Relaxed surfaces of Ti13O22 (P-1)

Miller indices refer to the conventional cell with roughly a = 5.6 Å, b = 7.2 Å, c = 19.7 Å, alpha = 96.1°, beta = 85.4°, gamma = 108.3°. A slab's termination, or an adsorbate's site, needn't be the most stable one. Unless it was free, the lattice is the bulk crystal's, which may come from another functional.

A (01-3) slab (88 O and 52 Ti atoms, net moment 23.8 μB), relaxed in r2SCAN with the first 52 atoms held:
140
Lattice="5.6533 0 0 0.0028 26.8522 0 0 0 23.9868" pbc="T T F"
O 0.176 1.899 10.036
O 4.538 4.24 10.048
Ti 0.29 17.018 10.508
Ti 3.913 2.394 10.606
Ti 2.001 14.634 10.605
Ti 4.859 23.169 10.596
Ti 2.891 8.486 10.685
Ti 1.027 20.733 10.69
Ti 0 0 10.777
Ti 4.629 6.119 10.864
Ti 3.655 12.219 10.949
Ti 2.765 18.366 10.869
Ti 1.743 24.458 10.948
Ti 0.797 3.683 10.958
Ti 5.366 9.834 11.046
O 1.119 22.612 11.505
O 5.48 24.953 11.517
O 4.784 7.983 11.6
O 3.452 10.317 11.595
O 1.952 12.915 11.611
O 4.493 17.883 11.553
O 2.711 20.196 11.616
O 4.034 0.732 11.722
O 2.473 3.218 11.66
O 0.722 5.512 11.674
O 0.427 15.403 11.653
O 5.096 3.066 12.329
O 4.784 12.932 12.315
O 3.035 15.309 12.349
O 1.448 17.736 12.264
O 1 0.58 12.4
O 0.746 10.493 12.423
O 2.759 25.132 12.357
O 3.633 5.689 12.541
O 2.352 8.02 12.535
O 0.009 20.354 12.453
O 4.342 22.686 12.462
Ti 4.711 14.766 12.988
Ti 3.751 20.838 13.008
Ti 2.694 0.095 13.098
Ti 1.69 6.195 13.118
Ti 0.889 12.35 13.089
Ti 5.447 18.471 13.159
Ti 4.477 24.554 13.234
Ti 3.503 3.784 13.309
Ti 1.607 16.06 13.35
Ti 2.408 9.905 13.379
Ti 0.604 22.16 13.37
Ti 5.2 1.417 13.46
Ti 4.24 7.489 13.48
O 0.945 14.234 13.933
O 5.317 16.566 13.927
O 1.943 17.828 7.242
O 5.519 3.163 7.384
O 3.479 15.325 7.432
O 5.474 19.98 7.433
O 3.609 22.164 7.415
O 3.452 5.327 7.503
O 1.567 7.492 7.511
O 2.353 24.899 7.544
O 1.283 0.565 7.579
O 0.283 10.146 7.614
O 4.959 12.751 7.622
Ti 1.426 19.372 8.102
Ti 5.045 4.75 8.229
Ti 4.364 10.957 8.344
Ti 3.179 16.939 8.255
Ti 2.359 23.157 8.278
Ti 1.106 2.286 8.38
Ti 0.335 8.449 8.431
Ti 4.09 20.646 8.388
Ti 0.707 25.641 8.354
Ti 2.066 5.966 8.461
Ti 4.723 14.44 8.451
Ti 2.904 26.759 8.522
Ti 0.93 12.146 8.638
O 5.002 16.429 9.047
O 3.4 18.91 9.022
O 1.92 21.19 9.02
O 4.676 26.305 9.018
O 2.975 1.807 9.06
O 1.387 4.232 9.12
O 5.535 6.53 9.123
O 2.691 11.597 9.07
O 0.934 14.031 9.113
O 0.596 23.823 9.171
O 4.23 9.117 9.28
O 3.234 23.682 9.845
O 3.739 13.978 9.919
O 2.206 16.537 9.857
O 0.902 18.863 9.939
O 4.893 21.354 9.906
O 1.75 26.225 9.942
O 2.863 6.687 9.987
O 1.21 9.017 9.968
O 5.328 11.53 9.978
O 2.63 11.746 13.991
O 3.716 19.077 14.025
O 4.576 26.423 14.021
O 3.287 1.911 14.098
O 1.734 4.426 14.114
O 2.246 21.629 14.105
O 0.597 23.956 14.062
O 0.193 6.913 14.215
O 4.197 9.321 14.167
O 5.645 11.937 14.832
O 4.112 14.232 14.835
O 4.88 21.485 14.789
O 2.843 6.837 14.877
O 1.419 9.34 14.879
O 2.509 16.647 14.913
O 0.793 19.002 14.944
O 3.571 24.114 14.946
O 2.083 26.407 14.939
O 0.487 1.991 15.016
O 4.445 4.359 15.062
Ti 2.563 18.541 15.441
Ti 0.569 3.898 15.537
Ti 5.237 10.038 15.514
Ti 3.439 12.479 15.497
Ti 4.393 16.169 15.573
Ti 4.765 19.658 15.616
Ti 1.403 24.669 15.591
Ti 2.34 1.511 15.711
Ti 2.749 5.028 15.712
Ti 0.459 13.713 15.749
Ti 3.116 22.153 15.666
Ti 1.075 7.519 15.762
Ti 4.066 25.901 15.845
O 4.193 17.892 16.384
O 3.125 20.416 16.412
O 2.178 3.237 16.49
O 1.111 5.757 16.513
O 4.017 11.015 16.464
O 2.055 13.13 16.458
O 1.879 23.136 16.549
O 0.016 25.322 16.545
O 5.476 8.527 16.594
O 5.626 15.309 16.582
O 3.561 0.609 16.716

A (01-3) slab (88 O and 52 Ti atoms, net moment 23.8 μB), relaxed in r2SCAN with the first 92 atoms held:
140
Lattice="5.6533 0 0 0.0028 26.8522 0 0 0 23.9868" pbc="T T F"
O 1.943 17.828 5.992
O 5.519 3.163 6.134
O 3.479 15.325 6.182
O 5.474 19.98 6.183
O 3.609 22.164 6.165
O 1.283 0.565 6.329
O 3.452 5.327 6.253
O 1.567 7.492 6.261
O 2.353 24.899 6.294
O 0.283 10.146 6.364
O 4.959 12.751 6.372
Ti 1.426 19.372 6.852
Ti 5.045 4.75 6.979
Ti 3.179 16.939 7.005
Ti 2.359 23.157 7.028
Ti 1.106 2.286 7.13
Ti 4.364 10.957 7.094
Ti 4.09 20.646 7.138
Ti 0.707 25.641 7.104
Ti 2.066 5.966 7.211
Ti 0.335 8.449 7.181
Ti 4.723 14.44 7.201
Ti 2.904 26.759 7.272
Ti 0.93 12.146 7.388
O 2.975 1.807 7.81
O 2.691 11.597 7.82
O 5.002 16.429 7.797
O 3.4 18.91 7.772
O 1.92 21.19 7.77
O 4.676 26.305 7.768
O 1.387 4.232 7.87
O 5.535 6.53 7.873
O 0.934 14.031 7.863
O 0.596 23.823 7.921
O 4.23 9.117 8.03
O 2.206 16.537 8.607
O 3.234 23.682 8.595
O 2.863 6.687 8.737
O 1.21 9.017 8.718
O 5.328 11.53 8.728
O 3.739 13.978 8.669
O 0.902 18.863 8.689
O 4.893 21.354 8.656
O 1.75 26.225 8.692
O 0.176 1.899 8.786
O 4.538 4.24 8.798
Ti 0.29 17.018 9.258
Ti 4.859 23.169 9.346
Ti 3.913 2.394 9.356
Ti 2.891 8.486 9.435
Ti 2.001 14.634 9.355
Ti 1.027 20.733 9.44
Ti 0 0 9.527
Ti 4.629 6.119 9.614
Ti 2.765 18.366 9.619
Ti 0.797 3.683 9.708
Ti 3.655 12.219 9.699
Ti 1.743 24.458 9.698
Ti 5.366 9.834 9.796
O 3.452 10.317 10.345
O 4.493 17.883 10.303
O 1.119 22.612 10.255
O 5.48 24.953 10.267
O 2.473 3.218 10.41
O 0.722 5.512 10.424
O 4.784 7.983 10.35
O 1.952 12.915 10.361
O 0.427 15.403 10.403
O 2.711 20.196 10.366
O 4.034 0.732 10.472
O 1.448 17.736 11.014
O 5.096 3.066 11.079
O 4.784 12.932 11.065
O 3.035 15.309 11.099
O 2.759 25.132 11.107
O 1 0.58 11.15
O 0.746 10.493 11.173
O 0.009 20.354 11.203
O 4.342 22.686 11.212
O 3.633 5.689 11.291
O 2.352 8.02 11.285
Ti 4.711 14.766 11.738
Ti 2.694 0.095 11.848
Ti 0.889 12.35 11.839
Ti 3.751 20.838 11.758
Ti 1.69 6.195 11.868
Ti 5.447 18.471 11.909
Ti 4.477 24.554 11.984
Ti 3.503 3.784 12.059
Ti 2.408 9.905 12.129
Ti 1.607 16.06 12.1
Ti 0.604 22.16 12.12
Ti 5.218 1.385 12.174
Ti 4.141 7.502 12.2
O 2.621 11.748 12.745
O 0.936 14.244 12.669
O 5.315 16.579 12.724
O 3.292 1.907 12.838
O 3.716 19.078 12.777
O 0.597 23.957 12.813
O 4.583 26.419 12.767
O 1.721 4.421 12.853
O 0.152 6.922 12.913
O 4.176 9.329 12.927
O 2.247 21.63 12.855
O 4.879 21.487 13.539
O 2.797 6.844 13.624
O 1.398 9.333 13.622
O 5.639 11.943 13.58
O 4.108 14.237 13.588
O 0.486 1.979 13.743
O 2.504 16.648 13.669
O 0.791 19.012 13.699
O 3.571 24.117 13.697
O 2.086 26.41 13.687
O 4.413 4.36 13.82
Ti 3.433 12.486 14.247
Ti 2.559 18.543 14.191
Ti 0.541 3.878 14.259
Ti 5.225 10.043 14.263
Ti 4.383 16.173 14.342
Ti 1.405 24.67 14.34
Ti 4.762 19.662 14.368
Ti 3.116 22.156 14.415
Ti 2.339 1.517 14.451
Ti 2.708 5.024 14.468
Ti 1.015 7.507 14.465
Ti 0.452 13.721 14.493
Ti 4.068 25.907 14.597
O 4.187 17.895 15.143
O 2.151 3.237 15.238
O 1.061 5.754 15.235
O 4.014 11.029 15.218
O 2.049 13.14 15.204
O 3.125 20.421 15.163
O 5.449 8.521 15.333
O 5.609 15.301 15.349
O 1.878 23.139 15.299
O 0.019 25.326 15.294
O 3.563 0.618 15.458

A (01-3) slab with H added as an adsorbate (1 H, 88 O and 52 Ti atoms, net moment 22.8 μB), relaxed in r2SCAN with the first 88 atoms held:
141
Lattice="5.6533 0 0 0.0028 26.8522 0 0 0 23.9868" pbc="T T F"
O 3.561 0.609 6.021
O 5.476 8.527 6.143
O 2.178 3.237 6.246
O 1.111 5.757 6.224
O 5.626 15.309 6.154
O 1.879 23.136 6.188
O 0.016 25.322 6.192
O 4.017 11.015 6.273
O 2.055 13.13 6.279
O 3.125 20.416 6.325
O 4.193 17.892 6.353
Ti 4.066 25.901 6.892
Ti 2.34 1.511 7.025
Ti 2.749 5.028 7.025
Ti 1.075 7.519 6.975
Ti 0.459 13.713 6.988
Ti 4.765 19.658 7.121
Ti 3.116 22.153 7.071
Ti 1.403 24.669 7.146
Ti 0.569 3.898 7.2
Ti 5.237 10.038 7.223
Ti 3.439 12.479 7.24
Ti 4.393 16.169 7.164
Ti 2.563 18.541 7.295
O 0.487 1.991 7.721
O 4.445 4.359 7.675
O 2.509 16.647 7.824
O 0.793 19.002 7.793
O 3.571 24.114 7.791
O 2.083 26.407 7.798
O 2.843 6.837 7.86
O 1.419 9.34 7.858
O 5.645 11.937 7.905
O 4.112 14.232 7.902
O 4.88 21.485 7.948
O 0.193 6.913 8.522
O 3.287 1.911 8.639
O 1.734 4.426 8.623
O 4.197 9.321 8.57
O 2.246 21.629 8.632
O 2.63 11.746 8.746
O 3.716 19.077 8.712
O 0.597 23.956 8.675
O 4.576 26.423 8.716
O 0.945 14.234 8.804
O 5.317 16.566 8.81
Ti 5.2 1.417 9.277
Ti 4.24 7.489 9.257
Ti 3.503 3.784 9.428
Ti 2.408 9.905 9.358
Ti 1.607 16.06 9.387
Ti 0.604 22.16 9.367
Ti 4.477 24.554 9.503
Ti 2.694 0.095 9.638
Ti 1.69 6.195 9.618
Ti 0.889 12.35 9.648
Ti 5.447 18.471 9.578
Ti 4.711 14.766 9.749
Ti 3.751 20.838 9.729
O 3.633 5.689 10.196
O 2.352 8.02 10.202
O 1 0.58 10.337
O 0.746 10.493 10.314
O 0.009 20.354 10.283
O 4.342 22.686 10.275
O 5.096 3.066 10.407
O 4.784 12.932 10.421
O 3.035 15.309 10.387
O 2.759 25.132 10.38
O 1.448 17.736 10.472
O 4.034 0.732 11.014
O 2.473 3.218 11.076
O 0.722 5.512 11.063
O 4.784 7.983 11.137
O 3.452 10.317 11.142
O 1.952 12.915 11.126
O 0.427 15.403 11.084
O 2.711 20.196 11.121
O 4.493 17.883 11.184
O 1.119 22.612 11.231
O 5.48 24.953 11.219
Ti 5.366 9.834 11.691
Ti 0.797 3.683 11.779
Ti 3.655 12.219 11.788
Ti 1.743 24.458 11.789
Ti 4.629 6.119 11.873
Ti 2.765 18.366 11.868
Ti 0 0 11.96
Ti 2.966 8.45 12.046
Ti 3.904 2.416 12.098
Ti 2.001 14.626 12.09
Ti 1.044 20.766 12.07
Ti 4.963 23.082 12.137
Ti 0.271 17.047 12.207
O 4.571 4.234 12.684
O 1.236 8.999 12.736
O 0.179 1.891 12.759
O 2.882 6.656 12.759
O 5.339 11.527 12.75
O 3.731 13.976 12.811
O 2.212 16.53 12.823
O 0.94 18.877 12.818
O 3.276 23.677 12.819
O 1.761 26.23 12.782
O 4.917 21.309 12.881
O 4.262 9.103 13.451
O 0.654 23.81 13.544
O 1.407 4.222 13.62
O 5.55 6.529 13.621
O 0.945 14.029 13.6
O 4.992 16.404 13.642
O 2.986 1.811 13.664
O 2.711 11.589 13.663
O 3.413 18.864 13.719
O 1.989 21.2 13.716
O 4.708 26.294 13.731
Ti 0.949 12.148 14.082
Ti 2.932 26.77 14.185
Ti 2.09 5.947 14.292
Ti 0.384 8.442 14.278
Ti 4.734 14.437 14.266
Ti 1.127 2.278 14.372
Ti 4.389 10.953 14.393
Ti 3.161 16.917 14.435
Ti 2.456 23.167 14.403
Ti 0.744 25.634 14.383
Ti 5.075 4.744 14.512
Ti 4.089 20.624 14.455
Ti 1.484 19.36 14.693
O 0.314 10.14 15.101
O 4.98 12.747 15.103
O 1.317 0.556 15.163
O 3.479 5.307 15.244
O 1.603 7.493 15.218
O 3.788 22.286 15.237
O 2.404 24.896 15.154
O 3.5 15.326 15.293
O 5.535 19.947 15.318
O 5.562 3.172 15.378
O 1.794 17.712 15.375
H 2.766 20.067 15.742

A (01-3) slab (88 O and 52 Ti atoms, net moment 23.8 μB), relaxed in r2SCAN with the first 88 atoms held:
140
Lattice="5.6533 0 0 0.0028 26.8522 0 0 0 23.9868" pbc="T T F"
O 3.561 0.609 6.021
O 5.476 8.527 6.143
O 2.178 3.237 6.246
O 1.111 5.757 6.224
O 5.626 15.309 6.154
O 1.879 23.136 6.188
O 0.016 25.322 6.192
O 4.017 11.015 6.273
O 2.055 13.13 6.279
O 3.125 20.416 6.325
O 4.193 17.892 6.353
Ti 4.066 25.901 6.892
Ti 2.34 1.511 7.025
Ti 2.749 5.028 7.025
Ti 1.075 7.519 6.975
Ti 0.459 13.713 6.988
Ti 4.765 19.658 7.121
Ti 3.116 22.153 7.071
Ti 1.403 24.669 7.146
Ti 0.569 3.898 7.2
Ti 5.237 10.038 7.223
Ti 3.439 12.479 7.24
Ti 4.393 16.169 7.164
Ti 2.563 18.541 7.295
O 0.487 1.991 7.721
O 4.445 4.359 7.675
O 2.509 16.647 7.824
O 0.793 19.002 7.793
O 3.571 24.114 7.791
O 2.083 26.407 7.798
O 2.843 6.837 7.86
O 1.419 9.34 7.858
O 5.645 11.937 7.905
O 4.112 14.232 7.902
O 4.88 21.485 7.948
O 0.193 6.913 8.522
O 3.287 1.911 8.639
O 1.734 4.426 8.623
O 4.197 9.321 8.57
O 2.246 21.629 8.632
O 2.63 11.746 8.746
O 3.716 19.077 8.712
O 0.597 23.956 8.675
O 4.576 26.423 8.716
O 0.945 14.234 8.804
O 5.317 16.566 8.81
Ti 5.2 1.417 9.277
Ti 4.24 7.489 9.257
Ti 3.503 3.784 9.428
Ti 2.408 9.905 9.358
Ti 1.607 16.06 9.387
Ti 0.604 22.16 9.367
Ti 4.477 24.554 9.503
Ti 2.694 0.095 9.638
Ti 1.69 6.195 9.618
Ti 0.889 12.35 9.648
Ti 5.447 18.471 9.578
Ti 4.711 14.766 9.749
Ti 3.751 20.838 9.729
O 3.633 5.689 10.196
O 2.352 8.02 10.202
O 1 0.58 10.337
O 0.746 10.493 10.314
O 0.009 20.354 10.283
O 4.342 22.686 10.275
O 5.096 3.066 10.407
O 4.784 12.932 10.421
O 3.035 15.309 10.387
O 2.759 25.132 10.38
O 1.448 17.736 10.472
O 4.034 0.732 11.014
O 2.473 3.218 11.076
O 0.722 5.512 11.063
O 4.784 7.983 11.137
O 3.452 10.317 11.142
O 1.952 12.915 11.126
O 0.427 15.403 11.084
O 2.711 20.196 11.121
O 4.493 17.883 11.184
O 1.119 22.612 11.231
O 5.48 24.953 11.219
Ti 5.366 9.834 11.691
Ti 0.797 3.683 11.779
Ti 3.655 12.219 11.788
Ti 1.743 24.458 11.789
Ti 4.629 6.119 11.873
Ti 2.765 18.366 11.868
Ti 0 0 11.96
Ti 2.967 8.45 12.047
Ti 3.904 2.417 12.097
Ti 2.004 14.633 12.093
Ti 1.051 20.761 12.057
Ti 4.957 23.126 12.122
Ti 0.271 17.037 12.206
O 4.572 4.235 12.685
O 1.236 9 12.737
O 5.339 11.528 12.749
O 0.18 1.89 12.759
O 2.882 6.656 12.759
O 3.737 13.981 12.809
O 0.918 18.872 12.791
O 4.909 21.329 12.85
O 3.275 23.666 12.848
O 1.762 26.229 12.786
O 2.203 16.539 12.861
O 4.263 9.105 13.45
O 1.408 4.223 13.619
O 5.55 6.53 13.621
O 0.941 14.035 13.6
O 0.646 23.807 13.562
O 2.987 1.813 13.665
O 2.715 11.594 13.663
O 4.999 16.427 13.668
O 3.408 18.901 13.723
O 1.944 21.197 13.718
O 4.709 26.293 13.732
Ti 0.951 12.153 14.08
Ti 2.935 26.774 14.187
Ti 2.09 5.948 14.293
Ti 0.383 8.444 14.277
Ti 4.735 14.438 14.267
Ti 1.128 2.28 14.372
Ti 4.393 10.957 14.395
Ti 4.107 20.631 14.366
Ti 2.423 23.164 14.417
Ti 0.75 25.641 14.391
Ti 5.076 4.747 14.511
Ti 3.175 16.925 14.463
Ti 1.439 19.36 14.639
O 0.314 10.141 15.102
O 4.982 12.752 15.105
O 1.319 0.56 15.167
O 3.479 5.308 15.245
O 1.603 7.495 15.218
O 2.402 24.893 15.167
O 3.493 15.322 15.294
O 5.491 19.967 15.318
O 3.639 22.168 15.317
O 5.562 3.174 15.378
O 1.937 17.805 15.482
